Relaxed structures from a DFT study of interstitial H at the 90° Shockley partial in Si (Fd-3m)

They can include metastable forms and reference structures, such as a clean host or a free molecule. Learned potentials proposed many of the starting structures, and made any amorphous part.

The defect in the dipole's cell (HSi576, charge +1), relaxed in r2SCAN:
577
Lattice="18.8602 -18.9094 0.0129 21.0645 18.9094 -0.0214 0 0 15.3992" pbc="T T T"
Si 19.644 -16.149 0.02
Si 21.831 -15.348 0.02
Si 15.074 -12.988 0.016
Si 21.737 -12.992 0.014
Si 17.296 -12.198 0.018
Si 23.922 -12.165 0.011
Si 10.548 -9.863 0.018
Si 17.262 -9.834 0.013
Si 23.892 -9.825 0.007
Si 19.487 -9.051 0.01
Si 19.515 -6.691 0.01
Si 28.322 -5.962 0.018
Si 8.259 -5.884 0.011
Si 15.068 -5.896 0.005
Si 21.743 -5.903 0.005
Si 28.333 -3.625 0.025
Si 15.165 -3.53 0.003
Si 21.845 -3.544 0.005
Si 3.682 -2.758 0.021
Si 17.438 -2.756 0.003
Si 17.734 -0.406 0.011
Si 1.09 0.398 0.032
Si 20.255 2.748 0.004
Si 34.02 2.729 0.018
Si 7.34 2.79 0.001
Si 13.743 2.895 0.015
Si 29.323 3.439 0.038
Si 22.505 3.544 0.003
Si 15.951 3.606 0.005
Si 36.234 3.559 0.008
Si 29.359 5.836 0.019
Si 16.013 5.941 0.007
Si 22.614 5.902 0.002
Si 31.608 6.644 0.002
Si 18.224 6.709 0.001
Si 24.858 6.678 0.005
Si 24.891 9.045 0.003
Si 18.248 9.055 0.003
Si 13.845 9.826 0.023
Si 20.455 9.847 -0.002
Si 27.126 9.828 0.014
Si 20.424 12.203 -0.004
Si 27.103 12.204 0.002
Si 16.024 12.925 -0.014
Si 22.632 12.993 -0.004
Si 22.539 15.352 -0.006
Si 18.114 16.13 -0.011
Si 30.553 -2.92 0.12
Si 3.354 -0.399 0.083
Si 7.631 0.428 0.072
Si 13.824 12.161 0.052
Si 13.347 0.613 0.262
Si 30.731 -0.629 0.469
Si 11.134 0.616 1.254
H 32.145 -0.461 1.351
Si 11.718 -3.424 1.806
Si 33.698 -0.622 1.785
Si 10.578 2.868 1.759
Si 16.33 -16.138 1.946
Si 18.532 -15.341 1.947
Si 18.426 -12.985 1.94
Si 25.025 -12.958 1.922
Si 13.899 -12.253 1.941
Si 20.633 -12.197 1.937
Si 13.892 -9.86 1.931
Si 20.596 -9.841 1.933
Si 27.188 -9.816 1.905
Si 16.132 -9.061 1.94
Si 29.408 -9.092 1.924
Si 9.43 -9.041 1.944
Si 22.804 -9.044 1.933
Si 29.404 -6.77 1.931
Si 16.164 -6.685 1.941
Si 22.827 -6.694 1.93
Si 9.434 -6.636 1.931
Si 18.411 -5.907 1.936
Si 25.042 -5.914 1.924
Si 11.686 -5.823 1.869
Si 25.125 -3.561 1.925
Si 18.513 -3.543 1.938
Si 33.784 -2.938 1.935
Si 20.764 -2.752 1.927
Si 14.055 -2.701 1.907
Si 21.039 -0.401 1.909
Si 27.551 -0.428 1.883
Si 23.31 0.39 1.859
Si 37.725 0.412 1.92
Si 23.615 2.739 1.915
Si 4.078 2.761 1.935
Si 16.964 2.756 1.934
Si 32.737 3.383 1.938
Si 19.19 3.546 1.931
Si 25.908 3.49 1.912
Si 6.229 3.609 1.905
Si 12.711 3.73 1.92
Si 32.722 5.803 1.925
Si 19.295 5.901 1.927
Si 25.985 5.868 1.919
Si 12.733 6.037 1.929
Si 14.948 6.74 1.932
Si 21.519 6.697 1.926
Si 8.344 6.77 1.861
Si 28.265 9.03 1.937
Si 14.952 9.068 1.942
Si 21.554 9.057 1.926
Si 17.153 9.843 1.929
Si 23.779 9.845 1.925
Si 17.121 12.185 1.928
Si 23.756 12.21 1.924
Si 19.312 12.985 1.923
Si 25.979 13.008 1.927
Si 19.217 15.335 1.917
Si 21.401 16.143 1.918
Si 21.093 18.502 1.929
Si 31.596 -5.982 2.009
Si 4.835 -3.535 1.95
Si 27.341 -2.791 1.956
Si 7.058 -2.706 1.957
Si 14.527 -0.373 2.008
Si 4.483 0.415 2.003
Si 16.743 0.402 1.958
Si 30.379 2.655 2.022
Si 28.246 6.63 1.958
Si 31.571 -3.643 2.085
Si 6.794 -0.34 2.108
Si 29.734 0.37 2.328
Si 11.232 -0.342 3.461
Si 9.468 3.683 3.694
Si 26.088 -9.071 3.837
Si 12.775 -9.031 3.848
Si 26.088 -6.744 3.847
Si 12.791 -6.631 3.825
Si 21.839 -3.551 3.849
Si 24.064 -2.761 3.847
Si 10.658 -2.649 3.753
Si 24.271 -0.407 3.826
Si 36.639 -0.418 3.817
Si 26.482 0.375 3.786
Si 34.355 0.386 3.8
Si 34.002 2.736 3.845
Si 13.683 2.783 3.826
Si 22.518 3.541 3.841
Si 36.227 3.548 3.843
Si 22.626 5.904 3.845
Si 9.449 6.008 3.763
Si 24.872 6.683 3.841
Si 11.642 6.772 3.85
Si 24.909 9.059 3.844
Si 20.415 12.192 3.849
Si 27.146 12.252 3.847
Si 22.622 12.984 3.847
Si 22.522 15.34 3.843
Si 18.121 16.137 3.846
Si 19.651 -16.144 3.873
Si 21.836 -15.341 3.872
Si 15.072 -12.999 3.862
Si 21.735 -12.991 3.863
Si 17.295 -12.207 3.863
Si 23.927 -12.194 3.857
Si 10.546 -9.87 3.864
Si 23.888 -9.852 3.854
Si 17.263 -9.844 3.86
Si 19.488 -9.059 3.858
Si 19.517 -6.7 3.856
Si 28.303 -6.043 3.85
Si 15.052 -5.87 3.863
Si 21.741 -5.906 3.854
Si 8.321 -5.804 3.865
Si 28.322 -3.737 3.858
Si 34.833 -3.632 3.902
Si 15.124 -3.493 3.868
Si 8.31 -3.389 3.855
Si 3.657 -2.767 3.866
Si 17.417 -2.742 3.864
Si 3.339 -0.406 3.873
Si 17.718 -0.393 3.919
Si 1.108 0.407 3.852
Si 13.429 0.425 3.9
Si 19.989 0.397 3.868
Si 20.268 2.748 3.852
Si 26.976 2.7 3.875
Si 7.295 2.892 3.857
Si 15.899 3.555 3.855
Si 29.354 5.822 3.912
Si 15.991 5.907 3.856
Si 31.607 6.634 3.857
Si 18.206 6.687 3.851
Si 18.237 9.037 3.85
Si 11.637 9.092 3.856
Si 13.852 9.822 3.87
Si 20.445 9.837 3.851
Si 27.148 9.86 3.854
Si 13.837 12.148 3.902
Si 16.025 12.939 3.868
Si 30.454 -2.866 4.023
Si 29.318 3.421 3.977
Si 7.703 0.602 4.125
Si 29.897 -0.621 4.522
Si 9.907 0.607 5.124
Si 27.682 -0.617 5.516
Si 10.445 2.851 5.627
Si 11.708 -3.434 5.738
Si 37.732 0.405 5.741
Si 8.356 6.747 5.713
Si 16.308 -16.148 5.796
Si 18.515 -15.352 5.797
Si 18.416 -12.994 5.792
Si 25.023 -12.945 5.795
Si 13.942 -12.202 5.787
Si 20.625 -12.206 5.789
Si 20.586 -9.851 5.786
Si 13.914 -9.828 5.772
Si 27.192 -9.83 5.757
Si 22.794 -9.06 5.778
Si 29.397 -9.067 5.791
Si 9.428 -9.047 5.79
Si 16.15 -9.046 5.782
Si 16.178 -6.68 5.778
Si 22.812 -6.715 5.779
Si 29.393 -6.744 5.798
Si 9.433 -6.646 5.786
Si 31.597 -6.002 5.838
Si 18.422 -5.905 5.78
Si 25.023 -5.945 5.772
Si 11.68 -5.832 5.763
Si 4.819 -3.552 5.782
Si 25.082 -3.61 5.774
Si 18.526 -3.547 5.777
Si 27.292 -2.899 5.764
Si 20.775 -2.752 5.777
Si 33.705 -2.803 5.791
Si 7.027 -2.709 5.772
Si 14.015 -2.695 5.817
Si 21.051 -0.402 5.789
Si 33.421 -0.443 5.754
Si 4.319 0.408 5.826
Si 16.585 0.408 5.843
Si 23.285 0.405 5.772
Si 4.08 2.772 5.785
Si 16.951 2.75 5.782
Si 23.592 2.754 5.778
Si 19.186 3.539 5.774
Si 25.866 3.53 5.779
Si 32.859 3.517 5.799
Si 6.237 3.63 5.801
Si 12.657 3.584 5.752
Si 12.702 5.928 5.76
Si 19.293 5.898 5.775
Si 25.968 5.895 5.777
Si 32.785 5.889 5.78
Si 14.913 6.698 5.78
Si 21.52 6.688 5.771
Si 28.225 6.664 5.807
Si 14.934 9.039 5.793
Si 21.554 9.048 5.773
Si 28.257 9.05 5.785
Si 17.144 9.81 5.777
Si 23.779 9.833 5.772
Si 17.125 12.15 5.78
Si 23.751 12.198 5.769
Si 19.309 12.983 5.774
Si 25.971 12.993 5.77
Si 19.223 15.339 5.775
Si 21.41 16.145 5.772
Si 21.126 18.509 5.758
Si 31.576 -3.679 5.891
Si 6.527 -0.375 5.885
Si 14.263 -0.334 5.945
Si 30.636 2.683 5.884
Si 31.231 0.375 6.16
Si 9.814 -0.374 7.309
Si 26.76 0.335 7.528
Si 10.408 -2.681 7.596
Si 24.44 -0.411 7.633
Si 34.518 0.373 7.636
Si 9.464 3.675 7.586
Si 9.441 5.997 7.639
Si 19.645 -16.149 7.723
Si 21.832 -15.347 7.721
Si 15.073 -12.993 7.717
Si 21.739 -12.99 7.714
Si 17.294 -12.2 7.718
Si 23.924 -12.162 7.711
Si 10.548 -9.862 7.718
Si 17.261 -9.835 7.713
Si 23.897 -9.82 7.706
Si 12.784 -9.051 7.698
Si 19.487 -9.052 7.71
Si 26.104 -9.04 7.683
Si 12.812 -6.666 7.675
Si 19.516 -6.692 7.71
Si 26.123 -6.701 7.696
Si 8.259 -5.884 7.71
Si 15.068 -5.896 7.705
Si 21.743 -5.903 7.705
Si 28.335 -5.935 7.718
Si 28.378 -3.59 7.724
Si 34.811 -3.638 7.691
Si 8.185 -3.51 7.699
Si 15.165 -3.53 7.703
Si 21.846 -3.544 7.705
Si 3.682 -2.758 7.723
Si 17.437 -2.755 7.703
Si 24.08 -2.754 7.695
Si 17.732 -0.406 7.711
Si 36.727 -0.413 7.678
Si 1.092 0.399 7.745
Si 19.969 0.399 7.693
Si 20.255 2.748 7.703
Si 27.019 2.694 7.662
Si 34.019 2.709 7.723
Si 7.34 2.79 7.701
Si 13.742 2.895 7.714
Si 29.327 3.435 7.738
Si 22.504 3.545 7.703
Si 15.951 3.607 7.703
Si 36.228 3.552 7.711
Si 29.36 5.832 7.718
Si 16.013 5.942 7.705
Si 22.614 5.903 7.702
Si 31.607 6.647 7.702
Si 11.645 6.738 7.68
Si 18.224 6.709 7.702
Si 24.858 6.678 7.704
Si 24.891 9.045 7.702
Si 11.641 9.06 7.687
Si 18.248 9.054 7.706
Si 13.846 9.823 7.72
Si 20.455 9.847 7.699
Si 27.126 9.828 7.712
Si 20.424 12.202 7.699
Si 27.103 12.204 7.701
Si 16.019 12.936 7.691
Si 22.632 12.993 7.697
Si 22.539 15.351 7.698
Si 18.106 16.132 7.694
Si 30.591 -2.854 7.846
Si 3.355 -0.399 7.788
Si 7.63 0.427 7.772
Si 13.825 12.156 7.751
Si 13.347 0.613 7.961
Si 31.132 -0.611 8.348
Si 11.134 0.616 8.953
Si 33.327 -0.608 9.383
Si 11.718 -3.424 9.505
Si 10.578 2.867 9.458
Si 16.326 -16.146 9.647
Si 18.527 -15.344 9.647
Si 18.423 -12.988 9.64
Si 25.024 -12.96 9.622
Si 13.896 -12.253 9.64
Si 20.631 -12.198 9.637
Si 13.892 -9.861 9.63
Si 20.596 -9.842 9.632
Si 27.184 -9.822 9.604
Si 16.132 -9.062 9.639
Si 29.402 -9.1 9.622
Si 9.429 -9.039 9.643
Si 22.803 -9.043 9.632
Si 29.396 -6.782 9.626
Si 16.164 -6.685 9.64
Si 22.829 -6.694 9.629
Si 9.434 -6.635 9.63
Si 18.41 -5.907 9.635
Si 25.044 -5.911 9.621
Si 11.686 -5.823 9.569
Si 25.131 -3.56 9.621
Si 18.513 -3.543 9.638
Si 33.744 -2.898 9.63
Si 20.764 -2.752 9.626
Si 27.347 -2.787 9.648
Si 14.055 -2.7 9.607
Si 21.039 -0.4 9.61
Si 27.594 -0.429 9.57
Si 23.31 0.391 9.558
Si 37.706 0.403 9.629
Si 23.615 2.74 9.614
Si 4.078 2.76 9.636
Si 16.963 2.758 9.634
Si 32.73 3.388 9.634
Si 19.19 3.546 9.631
Si 25.908 3.491 9.61
Si 6.228 3.607 9.605
Si 12.711 3.729 9.619
Si 32.72 5.804 9.622
Si 19.295 5.901 9.627
Si 25.985 5.868 9.618
Si 12.733 6.036 9.628
Si 14.948 6.738 9.631
Si 21.519 6.697 9.626
Si 8.341 6.765 9.56
Si 28.265 9.031 9.635
Si 14.952 9.065 9.641
Si 21.555 9.056 9.626
Si 17.151 9.845 9.629
Si 23.779 9.845 9.625
Si 17.117 12.188 9.629
Si 23.757 12.209 9.624
Si 19.309 12.986 9.624
Si 25.98 13.007 9.627
Si 19.211 15.337 9.619
Si 21.397 16.142 9.62
Si 21.08 18.5 9.635
Si 31.588 -6.019 9.712
Si 4.836 -3.536 9.65
Si 7.059 -2.707 9.657
Si 14.526 -0.372 9.708
Si 4.485 0.414 9.706
Si 16.742 0.403 9.659
Si 30.379 2.651 9.722
Si 28.246 6.633 9.655
Si 31.573 -3.696 9.772
Si 6.796 -0.34 9.809
Si 29.789 0.348 9.986
Si 11.232 -0.342 11.161
Si 34.235 0.333 11.407
Si 9.468 3.682 11.394
Si 26.086 -9.073 11.535
Si 12.775 -9.03 11.547
Si 26.086 -6.746 11.544
Si 12.791 -6.63 11.524
Si 28.301 -6.047 11.546
Si 21.841 -3.552 11.547
Si 24.066 -2.76 11.541
Si 10.658 -2.648 11.453
Si 24.284 -0.406 11.518
Si 36.557 -0.421 11.499
Si 1.107 0.405 11.55
Si 26.501 0.372 11.466
Si 33.984 2.704 11.533
Si 13.683 2.783 11.526
Si 22.519 3.541 11.541
Si 36.21 3.532 11.539
Si 22.626 5.904 11.545
Si 9.449 6.006 11.462
Si 24.872 6.684 11.541
Si 11.641 6.77 11.549
Si 18.237 9.036 11.548
Si 24.909 9.059 11.544
Si 20.415 12.192 11.548
Si 27.147 12.252 11.547
Si 22.621 12.983 11.546
Si 22.522 15.339 11.541
Si 18.106 16.143 11.543
Si 19.65 -16.146 11.571
Si 21.835 -15.342 11.571
Si 15.063 -13.01 11.559
Si 21.734 -12.992 11.562
Si 17.288 -12.214 11.562
Si 23.926 -12.196 11.556
Si 10.546 -9.868 11.563
Si 23.887 -9.853 11.553
Si 17.26 -9.849 11.559
Si 19.486 -9.061 11.557
Si 19.516 -6.702 11.554
Si 15.052 -5.869 11.563
Si 21.74 -5.907 11.552
Si 8.322 -5.804 11.565
Si 28.321 -3.741 11.55
Si 34.814 -3.615 11.58
Si 15.124 -3.492 11.568
Si 8.311 -3.389 11.555
Si 3.657 -2.768 11.565
Si 17.417 -2.742 11.564
Si 3.338 -0.408 11.573
Si 17.718 -0.392 11.619
Si 13.429 0.426 11.6
Si 19.989 0.397 11.568
Si 20.268 2.748 11.552
Si 26.976 2.699 11.572
Si 7.295 2.891 11.556
Si 15.899 3.555 11.555
Si 29.352 5.829 11.61
Si 15.99 5.907 11.557
Si 31.606 6.638 11.554
Si 18.206 6.687 11.55
Si 11.635 9.089 11.554
Si 13.854 9.811 11.573
Si 20.444 9.837 11.551
Si 27.148 9.86 11.553
Si 13.839 12.132 11.6
Si 16.016 12.952 11.562
Si 30.455 -2.878 11.696
Si 29.311 3.432 11.664
Si 7.706 0.602 11.824
Si 29.886 -0.628 12.174
Si 9.908 0.607 12.824
Si 27.685 -0.621 13.207
Si 10.445 2.851 13.327
Si 11.708 -3.434 13.438
Si 33.395 -0.454 13.449
Si 37.707 0.399 13.403
Si 8.355 6.745 13.412
Si 21.11 18.507 13.447
Si 16.303 -16.152 13.488
Si 18.511 -15.355 13.494
Si 18.413 -12.997 13.49
Si 25.022 -12.946 13.495
Si 13.941 -12.203 13.484
Si 20.622 -12.208 13.488
Si 20.585 -9.853 13.485
Si 13.914 -9.828 13.47
Si 27.19 -9.833 13.456
Si 22.792 -9.062 13.477
Si 29.396 -9.072 13.489
Si 9.428 -9.048 13.49
Si 16.15 -9.047 13.481
Si 29.388 -6.751 13.494
Si 16.178 -6.68 13.477
Si 22.81 -6.716 13.478
Si 9.433 -6.646 13.486
Si 31.594 -6.016 13.533
Si 18.422 -5.906 13.479
Si 25.02 -5.948 13.469
Si 11.68 -5.831 13.463
Si 4.819 -3.553 13.481
Si 25.077 -3.612 13.47
Si 18.527 -3.547 13.476
Si 27.287 -2.904 13.453
Si 20.776 -2.752 13.475
Si 33.696 -2.811 13.489
Si 7.028 -2.71 13.471
Si 14.016 -2.695 13.517
Si 21.055 -0.402 13.486
Si 4.321 0.407 13.523
Si 16.585 0.408 13.543
Si 23.291 0.405 13.464
Si 4.081 2.771 13.483
Si 16.951 2.75 13.482
Si 23.593 2.753 13.476
Si 19.186 3.539 13.474
Si 25.866 3.53 13.475
Si 32.858 3.518 13.484
Si 6.237 3.629 13.5
Si 12.658 3.584 13.453
Si 12.702 5.929 13.46
Si 19.293 5.898 13.474
Si 25.969 5.895 13.477
Si 32.783 5.89 13.475
Si 14.913 6.697 13.482
Si 21.521 6.688 13.471
Si 28.224 6.667 13.506
Si 14.934 9.036 13.497
Si 21.554 9.048 13.472
Si 28.256 9.051 13.486
Si 17.144 9.812 13.474
Si 23.78 9.833 13.471
Si 17.124 12.152 13.468
Si 23.751 12.198 13.468
Si 19.307 12.984 13.471
Si 25.972 12.992 13.47
Si 19.221 15.341 13.464
Si 21.408 16.145 13.467
Si 31.568 -3.694 13.563
Si 6.529 -0.375 13.584
Si 14.263 -0.334 13.645
Si 30.624 2.709 13.572
Si 31.196 0.398 13.796
Si 9.814 -0.374 15.009
Si 26.759 0.334 15.221
Si 10.408 -2.682 15.296
Si 24.438 -0.413 15.33
Si 34.543 0.404 15.285
Si 9.464 3.676 15.286
Si 9.441 5.998 15.339
Si 12.784 -9.051 15.398
Si 26.099 -9.049 15.382
Si 12.813 -6.666 15.375
Si 26.109 -6.713 15.396
Si 34.823 -3.652 15.373
Si 8.185 -3.51 15.399
Si 24.079 -2.755 15.393
Si 36.749 -0.413 15.365
Si 19.971 0.399 15.391
Si 27.016 2.694 15.36
Si 11.645 6.739 15.38
Si 11.641 9.061 15.387
